Relaxed structures from a DFT study of these cases:
- an O vacancy near the interface of amorphous SiO2 on amorphous InGaZnO4
- an O vacancy with added 2 H near the interface of amorphous SiO2 on amorphous InGaZnO4

They can include metastable forms and reference structures, such as a clean host or a free molecule. Learned potentials proposed many of the starting structures, and made any amorphous part.

A periodic cell (Ga20H2In20O149Si35Zn20, charge +2), relaxed in r2SCAN:
246
Lattice="11 0 0 0 11 0 0 0 26.3236" pbc="T T T"
O 6.874 4.576 0.018
Si 9.306 10.14 0.09
O 7.612 10.011 0.161
O 4.624 10.308 0.29
O 6.691 1.939 0.397
O 9.737 0.597 0.508
Zn 0.484 5.818 0.542
O 1.547 7.507 0.504
O 4.62 3.819 0.577
Ga 6.266 0.202 0.692
Zn 8.809 2.198 0.652
O 2.098 2.573 0.714
O 1.935 10.45 0.779
In 5.421 5.841 0.931
O 9.594 6.025 1.045
O 9.992 9.073 1.143
O 6.734 7.463 1.18
Ga 0.868 8.858 1.815
Zn 2.998 3.956 1.925
In 8.721 7.587 1.978
In 1.786 1.103 2.153
O 9.051 3.305 2.208
O 1.073 4.848 2.231
Zn 4.491 9.558 2.408
O 6.071 10.936 2.474
O 4.318 5.53 2.693
O 2.551 8.566 2.786
Ga 10.65 3.788 2.905
O 10.851 7.599 3.125
O 0.648 10.408 3.108
O 3.444 0.043 3.214
O 6.026 3.024 3.17
O 0.497 2.233 3.425
O 3.172 2.642 3.368
Zn 7.87 2.671 3.553
Zn 3.569 7.127 3.627
O 8.145 8.617 3.749
Ga 5.565 4.665 3.808
Zn 7.391 10.405 3.812
In 4.997 1.341 3.868
Zn 0.788 6.054 3.862
O 7.039 5.8 4.027
O 5.004 8.436 3.999
Ga 2.19 9.966 4.086
O 8.549 0.933 4.23
O 10.251 4.76 4.534
In 10.629 0.736 4.617
Zn 6.63 7.595 4.638
O 2.393 6.285 4.942
In 9.95 8.284 4.877
Ga 2.502 2.331 5.06
O 6.131 0.057 5.212
O 1.76 0.659 5.319
O 4.778 4.774 5.476
O 7.329 3.325 5.575
In 8.313 5.217 5.604
O 2.614 9.12 5.643
Zn 4.965 9.49 5.727
O 4.245 2.057 5.804
O 10.652 9.963 5.757
O 1.804 3.678 6.157
Zn 10.812 3.792 6.243
Ga 3.101 5.03 6.229
O 0.225 7.151 6.22
In 7.915 1.325 6.306
O 10.095 1.98 6.286
O 8.595 7.299 6.255
Ga 1.974 7.622 6.488
O 6.066 8.005 6.634
Ga 5.649 3.606 6.665
In 1.936 10.581 7.162
Ga 4.497 1.041 7.448
O 9.474 4.961 7.404
O 3.172 6.486 7.407
O 4.244 10.216 7.394
O 8.113 10.461 7.364
O 6.12 1.933 7.498
Ga 7.601 8.626 7.535
Zn 10.023 10.022 7.564
O 6.565 5.035 7.66
Ga 10.125 6.799 7.677
Zn 5.225 6.676 7.845
O 3.944 3.968 7.876
O 2.769 1.31 8.064
O 1.737 8.7 8.227
Zn 10.364 1.806 8.3
O 0.317 0.125 8.408
O 8.472 2.376 8.384
Ga 2.412 3.017 8.502
O 9.356 8.34 8.505
Ga 7.955 4.184 8.676
O 0.602 3.321 8.772
O 0.461 6.227 8.903
Ga 6.796 1.573 9.248
O 6.878 8.858 9.322
In 4.828 9.596 9.386
O 5.1 0.688 9.494
In 2.393 6.997 9.454
O 4.462 7.583 9.504
Zn 4.818 4.116 9.736
Ga 10.822 4.715 9.716
O 6.596 3.363 9.914
Zn 1.136 9.675 9.946
O 8.992 4.935 10.071
In 8.613 9.79 10.142
H 6.647 7.159 10.184
O 3.226 2.951 10.255
O 7.776 0.667 10.508
O 3.592 5.517 10.632
O 6.492 6.324 10.692
O 3.061 10.097 10.708
O 10.521 10.297 10.782
In 3.563 1.085 11.073
O 1.537 7.971 11.19
O 9.849 2.393 11.396
O 0.653 4.89 11.374
Ga 4.816 6.623 11.524
Zn 2.468 4.143 11.558
Ga 8.155 5.793 11.605
In 7.757 2.447 11.73
Ga 10.764 0.828 11.796
H 6.943 9.213 11.895
O 1.492 1.474 11.982
O 5.696 1.814 12.087
O 7.877 9.331 12.131
O 4.851 8.345 12.304
Zn 10.638 3.707 12.6
O 7.526 4.327 12.563
In 0.527 6.72 12.569
In 2.808 9.024 12.687
Zn 8.569 7.641 13.026
O 4.743 5.501 13.142
O 3.722 0.666 13.236
O 9.988 10.896 13.303
O 2.431 6.725 13.43
Si 5.272 1.146 13.51
O 2.593 4.007 13.486
O 10.374 8.236 13.491
Zn 8.059 10.942 13.489
O 10.333 5.357 13.667
O 6.147 10.724 13.711
O 1.37 9.975 13.819
O 8.256 1.872 13.87
Ga 5.6 8.934 13.948
In 1.993 1.846 14
Si 3.285 5.437 13.952
O 10.911 2.49 14.084
In 6.177 4.062 14.119
Si 10.811 9.697 14.079
O 7.037 7.897 14.431
O 5.407 2.267 14.643
O 3.974 9.026 14.774
Si 9.485 2.344 14.864
Si 9.844 5.261 15.224
O 9.063 3.84 15.384
O 6.426 5.442 15.511
O 3.544 5.521 15.531
O 8.841 6.491 15.584
O 10.227 9.797 15.599
Si 7.237 6.784 15.677
O 2.323 1.95 15.938
O 9.714 1.35 16.104
O 0.169 5.34 16.125
Si 4 9.606 16.32
O 5.334 10.53 16.352
O 7.875 10.61 16.566
Si 9.484 10.829 16.613
O 2.691 10.441 16.71
O 4.553 3.63 17.006
O 6.724 7.487 17.036
Si 3.731 5.01 17.061
Si 2.505 0.999 17.203
Si 6.51 0.072 17.325
O 4.251 8.403 17.342
O 6.356 1.678 17.465
O 2.238 4.851 17.687
Si 0.682 5.311 17.654
Si 5.025 2.453 17.999
O 4.645 5.99 17.977
Si 5.38 7.421 17.963
O 3.811 1.388 18.094
O 10.046 10.641 18.1
O 1.226 1.111 18.167
O 0.556 6.822 18.24
O 10.71 4.328 18.496
O 6.428 10.431 18.802
Si 10.941 0.652 19.006
O 10.014 1.931 19.356
O 5.375 3.084 19.446
O 5.863 7.945 19.425
O 2.548 7.903 19.628
Si 1.067 7.246 19.709
Si 10.381 3.433 19.806
Si 5.842 9.492 19.975
O 4.278 9.788 20.288
O 3.138 4.077 20.43
O 0.095 8.315 20.44
O 0.41 10.927 20.352
O 1.156 5.899 20.588
O 0.699 3.35 20.74
Si 4.707 3.841 20.694
O 9.154 4.053 20.687
O 5.355 5.311 20.927
Si 3.275 8.665 20.865
Si 1.75 4.502 21.118
Si 0.584 9.63 21.275
O 6.628 9.74 21.351
O 2.128 9.409 21.721
O 4.024 7.547 21.773
O 4.898 2.971 22.04
Si 5.046 6.352 22.122
Si 8.807 3.95 22.263
O 7.495 3.05 22.52
O 6.465 6.993 22.509
O 10.762 9.85 22.627
O 1.939 4.699 22.705
O 6.028 0.845 22.933
O 8.894 8.058 22.87
Si 6.688 10.373 22.855
Si 6.072 2.444 23.01
O 10.122 3.396 23.022
O 8.549 5.413 22.965
O 8.273 10.612 23.136
Si 7.881 6.87 23.23
O 4.414 5.505 23.38
Si 9.414 9.511 23.398
Si 2.943 5.036 23.908
O 6.007 9.428 23.961
O 5.747 2.941 24.524
Si 10.547 3.423 24.584
O 0.715 2.328 24.808
O 2.967 3.673 24.795
O 2.405 6.327 24.751
O 7.645 6.903 24.852
O 9.727 9.517 24.98
O 2.836 9.094 25.091
O 2.982 0.924 25.176
O 10.904 4.915 25.177
Si 2.216 2.37 25.423
O 9.121 3.173 25.36
In 8.726 5.263 25.695
Si 2.769 7.579 25.715
In 6.279 8.405 25.662
Si 3.076 10.474 25.936
Si 5.921 3.26 26.092
O 4.327 7.328 26.23

A periodic cell (Ga20H2In20O149Si35Zn20, charge +2), relaxed in r2SCAN:
246
Lattice="11 0 0 0 11 0 0 0 26.3236" pbc="T T T"
O 6.874 4.596 0.015
O 7.624 10.026 0.132
Si 9.319 10.153 0.053
O 4.624 10.339 0.293
O 9.749 0.615 0.449
O 6.707 1.966 0.409
Zn 0.505 5.845 0.514
O 1.565 7.533 0.497
O 4.622 3.845 0.591
Ga 6.286 0.222 0.668
Zn 8.825 2.209 0.656
O 2.104 2.592 0.711
O 1.933 10.47 0.764
In 5.44 5.863 0.94
O 9.622 6.055 1.041
O 10.015 9.105 1.118
O 6.773 7.473 1.183
Ga 0.882 8.908 1.792
Zn 3.009 3.991 1.915
In 8.765 7.619 1.988
In 1.802 1.133 2.145
O 9.085 3.337 2.189
O 1.103 4.889 2.211
Zn 4.503 9.621 2.368
O 6.097 10.985 2.45
O 4.337 5.574 2.7
O 2.535 8.614 2.779
Ga 10.677 3.832 2.894
O 10.848 7.654 3.124
O 0.664 10.466 3.101
O 3.457 0.091 3.192
O 6.043 3.1 3.158
O 0.539 2.288 3.424
O 3.213 2.695 3.367
Zn 7.893 2.746 3.543
Zn 3.571 7.18 3.587
O 8.185 8.686 3.743
In 5.017 1.405 3.834
Ga 5.593 4.734 3.82
Zn 0.8 6.109 3.83
Zn 7.418 10.477 3.801
O 5.003 8.491 3.928
O 7.076 5.86 4.016
Ga 2.207 10.011 4.081
O 8.595 0.993 4.206
O 10.27 4.826 4.506
Zn 6.64 7.671 4.533
In 10.674 0.782 4.61
O 2.401 6.349 4.912
In 9.98 8.347 4.894
Ga 2.537 2.394 5.055
O 6.118 0.12 5.157
O 1.829 0.715 5.315
O 7.372 3.376 5.519
O 4.829 4.914 5.513
In 8.32 5.279 5.628
O 2.656 9.169 5.638
Zn 4.972 9.564 5.661
O 4.3 2.187 5.811
O 10.759 10.008 5.753
O 1.837 3.745 6.128
Zn 10.852 3.876 6.202
Ga 3.098 5.094 6.187
O 0.256 7.22 6.248
In 7.998 1.409 6.271
O 10.184 2.047 6.262
O 8.641 7.345 6.282
Ga 2.001 7.684 6.49
O 6.107 8.077 6.508
Ga 5.663 3.63 6.647
O 8.192 10.493 7.168
In 2.004 10.655 7.162
O 4.263 10.314 7.338
O 6.209 1.966 7.444
O 9.546 4.997 7.393
O 3.159 6.513 7.394
Ga 4.543 1.139 7.453
Zn 5.289 6.604 7.513
Ga 7.63 8.706 7.461
O 6.675 5.046 7.574
Zn 10.064 10.104 7.552
Ga 10.141 6.862 7.695
O 4.056 4.065 7.94
O 2.816 1.424 8.081
Zn 10.496 1.893 8.269
O 8.567 2.38 8.336
O 1.863 8.752 8.268
O 0.388 0.172 8.396
O 9.382 8.428 8.497
Ga 2.533 3.13 8.601
Ga 8.022 4.178 8.648
O 0.698 3.409 8.836
O 0.447 6.325 8.964
Ga 6.887 1.576 9.188
O 4.644 7.579 9.208
O 6.896 9.051 9.191
In 4.888 9.681 9.287
O 5.153 0.775 9.418
In 2.41 7.049 9.49
Ga 10.807 4.788 9.738
Zn 4.984 4.351 9.844
H 5.33 7.182 9.81
O 6.694 3.324 9.894
Zn 1.181 9.726 9.944
O 8.956 4.994 10.053
In 8.637 9.754 10.16
O 3.361 3.079 10.338
O 7.812 0.654 10.482
O 3.2 10.138 10.633
O 6.074 5.932 10.738
O 10.545 10.32 10.744
O 3.417 5.702 10.764
In 3.666 1.15 11.028
O 1.61 8.079 11.259
O 9.836 2.419 11.393
O 0.599 4.931 11.414
Ga 7.821 5.748 11.511
Zn 2.404 4.175 11.598
In 7.73 2.408 11.712
Ga 10.752 0.854 11.757
O 1.521 1.404 11.927
Ga 4.719 6.409 11.921
H 6.912 9.138 11.869
O 5.651 1.673 12.095
O 7.841 9.28 12.11
O 4.817 8.225 12.384
Zn 10.533 3.766 12.619
O 7.516 4.244 12.622
In 0.587 6.754 12.603
In 2.872 9.231 12.674
Zn 8.496 7.521 12.951
O 3.691 0.471 13.212
O 9.945 10.887 13.246
O 4.67 5.222 13.35
O 10.297 8.22 13.402
Zn 8.021 10.885 13.45
Si 5.227 1.001 13.523
O 2.463 3.861 13.534
O 2.436 6.553 13.482
O 10.289 5.407 13.691
O 6.129 10.608 13.743
O 1.308 9.966 13.823
O 8.182 1.82 13.88
In 1.923 1.734 13.969
O 10.856 2.441 14.033
Ga 5.578 8.827 14.019
Si 10.741 9.672 14.021
Si 3.17 5.242 14.087
In 6.259 3.877 14.243
O 7.008 7.78 14.468
O 5.328 2.125 14.652
Si 9.446 2.29 14.836
O 3.931 8.972 14.805
Si 9.822 5.222 15.243
O 9.029 3.792 15.348
O 10.137 9.749 15.537
O 6.413 5.333 15.574
O 3.398 5.415 15.654
O 8.82 6.421 15.683
Si 7.212 6.686 15.73
O 2.35 1.842 15.89
O 9.68 1.3 16.078
O 0.155 5.229 16.143
Si 3.952 9.532 16.356
O 5.286 10.457 16.388
O 7.83 10.566 16.575
Si 9.438 10.779 16.585
O 2.639 10.356 16.756
O 4.506 3.561 17.069
O 6.67 7.398 17.074
Si 2.473 0.933 17.191
Si 3.656 4.921 17.168
Si 6.469 0.012 17.343
O 4.206 8.319 17.364
O 6.309 1.617 17.488
Si 0.625 5.227 17.688
O 2.172 4.743 17.809
Si 4.978 2.372 18.045
Si 5.33 7.345 18.003
O 1.167 1.115 18.108
O 3.761 1.311 18.116
O 4.583 5.918 18.052
O 10.03 10.589 18.061
O 0.501 6.753 18.239
O 10.626 4.264 18.514
O 6.399 10.372 18.82
Si 10.92 0.603 18.971
O 9.984 1.857 19.383
O 5.328 2.992 19.496
O 5.821 7.893 19.455
O 2.493 7.851 19.618
Si 1.012 7.193 19.703
Si 10.339 3.365 19.828
Si 5.794 9.445 19.99
O 4.224 9.739 20.278
O 0.45 10.859 20.283
O 0.041 8.267 20.429
O 3.113 4.054 20.465
O 1.102 5.855 20.595
O 0.671 3.308 20.75
Si 4.678 3.794 20.725
O 9.108 3.982 20.7
O 5.357 5.255 20.933
Si 3.229 8.607 20.854
Si 1.712 4.469 21.134
Si 0.554 9.584 21.245
O 6.566 9.718 21.368
O 3.996 7.492 21.747
O 2.082 9.332 21.727
O 4.86 2.942 22.081
Si 5.036 6.317 22.109
Si 8.775 3.916 22.279
O 6.447 6.976 22.498
O 7.467 3.017 22.555
O 10.709 9.866 22.57
O 1.906 4.692 22.72
O 8.877 8.041 22.848
Si 6.642 10.351 22.868
O 5.987 0.822 22.974
Si 6.04 2.421 23.044
O 10.104 3.382 23.029
O 8.525 5.393 22.95
O 8.228 10.588 23.139
Si 7.867 6.851 23.214
O 4.403 5.484 23.372
Si 9.386 9.499 23.371
Si 2.929 5.04 23.906
O 5.966 9.401 23.971
O 5.721 2.932 24.552
Si 10.544 3.436 24.585
O 2.414 6.343 24.747
O 0.712 2.34 24.812
O 2.963 3.687 24.804
O 7.645 6.897 24.838
O 9.73 9.507 24.949
O 2.852 9.11 25.083
O 2.981 0.94 25.166
O 10.908 4.932 25.163
Si 2.214 2.383 25.421
O 9.121 3.198 25.37
In 8.734 5.28 25.711
Si 2.786 7.595 25.709
In 6.303 8.4 25.667
Si 3.08 10.491 25.926
Si 5.921 3.278 26.109
O 4.342 7.343 26.233

A periodic cell (Ga20H2In20O149Si35Zn20, charge +2), relaxed in r2SCAN:
246
Lattice="11 0 0 0 11 0 0 0 26.3236" pbc="T T T"
O 6.887 4.556 0.014
Si 9.321 10.129 0.104
O 7.625 10 0.192
O 4.653 10.288 0.25
O 6.705 1.915 0.405
O 9.765 0.585 0.513
Zn 0.474 5.791 0.55
O 1.562 7.476 0.522
Zn 8.818 2.181 0.625
O 4.634 3.789 0.573
Ga 6.266 0.18 0.711
O 2.097 2.549 0.718
O 1.969 10.428 0.804
In 5.424 5.827 0.913
O 9.579 6.008 1.026
O 6.716 7.461 1.149
O 10.023 9.059 1.142
Ga 0.891 8.811 1.84
Zn 3.003 3.929 1.916
In 8.706 7.588 1.924
In 1.793 1.065 2.163
O 9.077 3.215 2.234
O 1.06 4.794 2.231
Zn 4.512 9.504 2.492
O 6.043 10.896 2.493
O 4.306 5.495 2.671
O 2.607 8.534 2.811
Ga 10.672 3.709 2.923
O 10.89 7.57 3.122
O 0.658 10.356 3.148
O 6.034 2.96 3.183
O 3.442 0.011 3.256
O 3.174 2.615 3.371
O 0.54 2.177 3.513
Zn 7.872 2.588 3.564
Zn 3.607 7.083 3.671
O 8.171 8.635 3.667
Ga 5.547 4.613 3.779
Zn 7.371 10.375 3.829
In 4.987 1.305 3.898
Zn 0.776 6.004 3.861
O 7.02 5.734 3.966
O 5.06 8.368 4.095
Ga 2.202 9.923 4.125
O 8.545 0.876 4.282
O 10.265 4.672 4.541
In 10.619 0.659 4.683
Zn 6.739 7.552 4.682
O 2.384 6.228 4.937
In 9.943 8.271 4.85
Ga 2.442 2.286 5.035
O 6.118 0.019 5.259
O 1.749 0.601 5.378
O 4.764 4.704 5.449
In 8.317 5.14 5.511
O 7.307 3.244 5.624
O 2.609 9.067 5.68
O 4.195 2.007 5.808
Zn 4.982 9.423 5.823
O 10.616 9.901 5.857
O 8.45 7.256 6.008
O 1.796 3.612 6.211
Ga 3.103 4.987 6.224
O 0.18 7.06 6.177
O 10.071 1.901 6.346
Zn 10.787 3.707 6.273
In 7.869 1.238 6.371
Ga 1.93 7.559 6.483
Ga 5.631 3.562 6.674
O 6.05 7.99 6.79
In 1.89 10.513 7.215
O 9.419 4.905 7.345
Ga 4.433 1.009 7.416
O 3.149 6.441 7.401
O 8.073 10.374 7.429
Ga 7.641 8.546 7.532
O 4.22 10.19 7.477
O 6.042 1.881 7.588
O 6.523 4.989 7.66
Ga 10.157 6.665 7.67
Zn 9.97 9.898 7.707
O 3.933 3.931 7.85
Zn 5.216 6.608 7.9
O 2.74 1.261 8.146
O 1.627 8.617 8.209
Zn 10.305 1.706 8.351
O 8.411 2.293 8.427
Ga 2.36 3.014 8.42
O 9.273 8.116 8.419
O 0.283 0.031 8.498
Ga 7.931 4.131 8.626
O 0.539 3.24 8.754
O 0.491 6.097 8.859
Ga 6.704 1.585 9.366
In 2.368 6.971 9.439
O 4.424 7.606 9.45
O 6.891 8.851 9.52
In 4.69 9.616 9.537
O 5.047 0.662 9.717
Zn 4.79 4.099 9.73
Ga 10.828 4.63 9.739
O 6.586 3.404 9.939
H 6.763 7.934 9.944
O 8.991 4.904 9.999
Zn 0.967 9.606 9.987
O 3.136 3.005 10.207
O 3.615 5.54 10.596
O 6.543 6.47 10.636
O 7.657 0.748 10.701
In 8.35 9.825 10.728
O 2.858 10.086 10.689
O 10.349 10.291 10.845
In 3.242 1.093 10.954
O 1.465 7.943 11.155
O 9.837 2.441 11.397
O 0.646 4.901 11.379
Ga 8.015 5.75 11.39
Ga 4.893 6.682 11.396
Zn 2.496 4.214 11.554
Ga 10.682 0.843 11.841
In 7.806 2.564 11.832
H 8.954 6.957 11.917
O 1.375 1.539 11.981
O 4.799 8.454 12.045
O 5.786 2.377 12.347
Zn 10.645 3.744 12.618
In 0.52 6.744 12.575
O 7.677 9.329 12.637
O 7.685 4.494 12.657
In 2.819 8.984 12.718
O 3.699 0.944 13.046
O 4.729 5.613 13.102
O 9.976 10.964 13.382
Si 5.203 1.392 13.525
O 2.577 4.117 13.476
O 2.416 6.827 13.458
Zn 8.585 7.834 13.54
Ga 5.831 9.102 13.501
O 6.073 0.004 13.625
O 10.307 5.425 13.644
O 10.457 8.296 13.562
Zn 8.013 0.066 13.768
O 1.408 10.075 13.762
Si 3.297 5.537 13.944
In 2.013 1.953 14.003
O 8.296 1.995 13.993
In 6.059 4.069 13.99
O 10.939 2.586 14.116
Si 10.873 9.784 14.111
O 6.78 7.729 14.398
O 4.169 9.165 14.509
O 5.176 2.373 14.786
Si 9.55 2.446 14.959
Si 9.835 5.362 15.206
O 8.745 6.573 15.403
O 9.163 3.929 15.511
O 6.444 5.257 15.544
O 3.561 5.572 15.522
Si 7.095 6.683 15.641
O 10.339 9.866 15.65
O 2.208 1.98 15.968
O 0.131 5.597 16.115
Si 4.133 9.64 16.086
O 9.83 1.424 16.168
O 5.445 10.562 16.27
O 2.811 10.467 16.48
O 7.946 10.712 16.459
Si 9.559 10.899 16.638
O 6.735 7.373 17.046
Si 2.548 0.949 17.138
O 4.478 3.674 17.076
Si 3.686 5.06 17.064
O 4.304 8.402 17.095
Si 6.568 0.139 17.261
O 6.386 1.739 17.424
O 2.175 4.926 17.644
Si 0.647 5.457 17.64
Si 5.345 7.456 17.895
O 3.86 1.35 18.017
Si 5.03 2.468 17.975
O 4.561 6.056 17.997
O 1.323 0.885 18.183
O 10.012 10.67 18.154
O 0.577 6.952 18.261
O 10.658 4.476 18.466
O 6.515 10.479 18.736
Si 10.979 0.658 19.02
O 10.121 2.011 19.239
O 5.81 8.033 19.34
O 5.389 3.049 19.448
O 2.6 8.043 19.592
Si 10.389 3.513 19.744
Si 1.14 7.347 19.715
Si 5.887 9.566 19.912
O 4.341 9.905 20.277
O 0.337 0.009 20.441
O 3.157 4.059 20.406
O 0.162 8.381 20.482
O 1.287 5.989 20.568
O 0.7 3.454 20.682
Si 4.727 3.841 20.676
O 9.147 4.051 20.659
Si 3.337 8.775 20.843
O 5.344 5.33 20.894
Si 1.789 4.554 21.085
Si 0.629 9.698 21.321
O 6.694 9.758 21.29
O 4.066 7.618 21.73
O 2.196 9.527 21.705
O 4.923 2.997 22.04
Si 5.049 6.386 22.083
Si 8.826 3.953 22.242
O 7.517 3.056 22.514
O 6.487 6.991 22.467
O 1.95 4.7 22.682
O 10.839 9.831 22.704
Si 6.743 10.379 22.803
O 6.066 0.844 22.89
O 8.917 8.06 22.858
Si 6.095 2.443 22.996
O 10.142 3.399 23.001
O 8.571 5.417 22.951
O 8.329 10.622 23.088
Si 7.894 6.875 23.205
O 4.402 5.547 23.345
Si 9.444 9.506 23.399
Si 2.947 5.041 23.89
O 6.074 9.423 23.91
O 5.769 2.914 24.52
Si 10.558 3.418 24.566
O 2.393 6.32 24.742
O 0.727 2.326 24.8
O 2.973 3.676 24.788
O 7.637 6.9 24.826
O 9.702 9.497 24.99
O 2.827 9.082 25.099
O 2.984 0.914 25.182
O 10.907 4.91 25.168
O 9.13 3.162 25.34
Si 2.226 2.367 25.42
In 6.27 8.417 25.634
In 8.725 5.258 25.656
Si 2.768 7.562 25.713
Si 3.092 10.461 25.939
Si 5.937 3.235 26.088
O 4.331 7.308 26.203

A periodic cell (Ga20H2In20O149Si35Zn20, charge +3, net moment 1 μB), relaxed in r2SCAN:
246
Lattice="11 0 0 0 11 0 0 0 26.3236" pbc="T T T"
O 6.882 4.57 0.024
Si 9.313 10.142 0.093
O 7.617 10.009 0.171
O 4.623 10.306 0.309
O 6.696 1.937 0.403
O 9.745 0.594 0.531
Zn 0.482 5.812 0.529
O 1.554 7.498 0.509
Zn 8.818 2.2 0.636
O 4.625 3.814 0.581
Ga 6.273 0.2 0.699
O 2.088 2.567 0.717
O 1.936 10.437 0.788
In 5.429 5.842 0.918
O 9.592 6.016 1.038
O 10.003 9.07 1.142
O 6.729 7.472 1.184
Ga 0.879 8.855 1.806
Zn 3.017 3.945 1.909
In 8.722 7.587 1.959
In 1.79 1.092 2.15
O 9.097 3.268 2.223
O 1.089 4.841 2.229
Zn 4.494 9.56 2.403
O 6.08 10.938 2.488
O 4.344 5.53 2.696
O 2.563 8.562 2.793
Ga 10.686 3.772 2.915
O 10.869 7.594 3.122
O 0.658 10.409 3.123
O 3.449 0.048 3.225
O 6.063 3.015 3.196
O 3.213 2.658 3.377
O 0.559 2.242 3.49
Zn 7.899 2.641 3.549
Zn 3.591 7.123 3.617
Ga 5.583 4.659 3.805
Zn 0.816 6.055 3.839
O 8.158 8.604 3.754
Zn 7.405 10.395 3.811
In 5.013 1.339 3.872
O 7.062 5.789 4.037
O 5.016 8.443 4.01
Ga 2.205 9.958 4.091
O 8.566 0.916 4.251
In 10.644 0.723 4.634
O 10.281 4.743 4.553
Zn 6.638 7.584 4.622
O 2.413 6.271 4.941
In 9.965 8.268 4.87
Ga 2.5 2.323 5.041
O 6.159 0.06 5.239
O 1.774 0.651 5.349
O 4.809 4.768 5.483
O 7.349 3.314 5.629
In 8.35 5.199 5.588
O 2.638 9.117 5.652
Zn 4.992 9.482 5.737
O 4.253 2.045 5.813
O 10.641 9.948 5.767
O 1.838 3.649 6.213
Zn 10.832 3.764 6.244
Ga 3.131 5.024 6.22
O 0.244 7.137 6.219
In 7.907 1.293 6.322
O 10.092 1.963 6.309
O 8.625 7.276 6.276
Ga 1.994 7.609 6.475
O 6.094 7.999 6.646
Ga 5.673 3.603 6.681
In 1.973 10.57 7.174
Ga 4.521 1.035 7.43
O 9.478 4.936 7.428
O 3.201 6.481 7.405
O 4.284 10.209 7.418
O 8.119 10.452 7.444
O 6.13 1.929 7.557
Ga 7.628 8.601 7.551
Zn 10.04 10.002 7.577
O 6.564 5.03 7.712
Ga 10.14 6.788 7.671
Zn 5.246 6.668 7.843
O 3.975 3.963 7.871
O 2.814 1.285 8.128
O 1.754 8.681 8.22
Zn 10.377 1.781 8.303
O 0.345 0.106 8.412
O 8.488 2.345 8.449
Ga 2.419 3.021 8.436
O 9.375 8.319 8.528
Ga 7.988 4.168 8.658
O 0.611 3.299 8.772
O 0.484 6.216 8.898
Ga 6.818 1.558 9.313
In 2.419 6.991 9.439
O 6.895 8.808 9.359
In 4.849 9.591 9.41
O 4.491 7.573 9.527
O 5.136 0.665 9.583
Zn 4.839 4.084 9.721
Ga 10.861 4.703 9.708
Zn 1.116 9.658 9.909
O 6.641 3.385 9.953
O 9.02 4.972 10.079
O 3.219 2.971 10.225
H 6.734 7.331 10.24
In 8.608 9.774 10.161
O 7.775 0.64 10.622
O 3.641 5.512 10.628
O 3.02 10.084 10.668
O 6.592 6.523 10.824
O 10.516 10.293 10.767
In 3.464 1.079 10.978
O 1.547 7.968 11.179
O 9.862 2.433 11.376
O 0.69 4.891 11.369
Ga 4.816 6.662 11.515
Zn 2.522 4.15 11.56
Ga 8.135 5.724 11.565
Ga 10.743 0.84 11.749
In 7.794 2.5 11.757
H 7.008 8.938 11.92
O 1.464 1.492 11.958
O 5.762 1.985 12.162
O 7.933 9.123 12.15
O 4.821 8.382 12.288
Zn 10.72 3.699 12.594
O 7.542 4.392 12.636
In 0.581 6.716 12.553
In 2.789 9.077 12.662
O 3.74 0.679 13.118
O 4.747 5.515 13.141
O 9.955 10.904 13.255
O 2.446 6.746 13.442
Zn 8.606 7.688 13.425
Zn 8.038 10.966 13.386
Si 5.269 1.172 13.476
O 2.59 4.021 13.485
O 10.437 8.252 13.482
O 10.255 5.413 13.587
O 6.149 10.737 13.625
O 1.359 10.075 13.79
O 8.254 1.892 13.861
Ga 5.542 8.982 13.932
In 1.991 1.791 13.982
Si 3.288 5.449 13.957
O 10.914 2.508 14.084
In 6.086 4.001 14.108
Si 10.81 9.746 14.058
O 6.89 7.842 14.45
O 5.335 2.213 14.692
O 3.918 9.078 14.747
Si 9.48 2.362 14.856
Si 9.806 5.287 15.169
O 9.062 3.863 15.362
O 8.759 6.532 15.422
O 6.414 5.336 15.538
O 3.553 5.529 15.531
O 10.193 9.818 15.562
Si 7.132 6.721 15.69
O 2.322 1.92 15.912
O 9.701 1.365 16.09
O 0.104 5.429 16.09
Si 3.975 9.609 16.314
O 5.324 10.513 16.322
O 7.855 10.618 16.55
Si 9.46 10.847 16.601
O 2.667 10.43 16.728
O 4.504 3.623 17.016
Si 3.687 5.002 17.066
O 6.696 7.41 17.067
Si 2.487 0.995 17.203
Si 6.487 0.072 17.313
O 4.24 8.378 17.296
O 6.327 1.676 17.455
O 2.173 4.848 17.634
Si 0.629 5.344 17.628
Si 5 2.45 18.005
O 4.581 5.98 18.003
Si 5.333 7.401 17.984
O 1.2 1.131 18.149
O 3.792 1.377 18.094
O 10.034 10.652 18.079
O 0.537 6.849 18.227
O 10.651 4.358 18.456
O 6.405 10.419 18.783
Si 10.918 0.671 18.994
O 9.988 1.953 19.325
O 5.361 3.083 19.446
O 5.822 7.95 19.427
O 2.535 7.922 19.617
Si 1.054 7.265 19.701
Si 10.351 3.457 19.778
Si 5.819 9.502 19.974
O 4.258 9.806 20.282
O 0.384 10.945 20.339
O 3.125 4.084 20.412
O 0.079 8.332 20.428
O 1.149 5.913 20.572
O 0.68 3.373 20.694
Si 4.693 3.85 20.69
O 9.135 4.071 20.677
O 5.337 5.323 20.916
Si 3.256 8.681 20.862
Si 1.736 4.512 21.099
Si 0.564 9.648 21.265
O 6.612 9.747 21.346
O 2.107 9.427 21.711
O 4.009 7.562 21.767
O 4.886 2.988 22.04
Si 5.029 6.363 22.115
Si 8.797 3.955 22.256
O 7.486 3.054 22.512
O 6.452 6.997 22.507
O 10.742 9.865 22.616
O 1.925 4.693 22.69
O 6.011 0.853 22.922
O 8.882 8.064 22.874
Si 6.67 10.382 22.852
Si 6.062 2.452 23.004
O 10.117 3.399 23.008
O 8.539 5.415 22.973
O 8.254 10.617 23.139
Si 7.868 6.874 23.227
O 4.396 5.51 23.369
Si 9.4 9.52 23.396
Si 2.927 5.033 23.896
O 5.987 9.441 23.963
O 5.747 2.942 24.524
Si 10.544 3.419 24.57
O 2.392 6.323 24.747
O 0.709 2.322 24.805
O 2.955 3.673 24.794
O 7.631 6.905 24.851
O 9.725 9.529 24.978
O 2.837 9.09 25.095
O 2.978 0.92 25.187
O 10.902 4.91 25.168
O 9.117 3.171 25.347
Si 2.209 2.367 25.421
In 8.727 5.265 25.674
Si 2.769 7.571 25.709
In 6.275 8.411 25.656
Si 3.077 10.468 25.94
Si 5.926 3.256 26.091
O 4.328 7.321 26.222
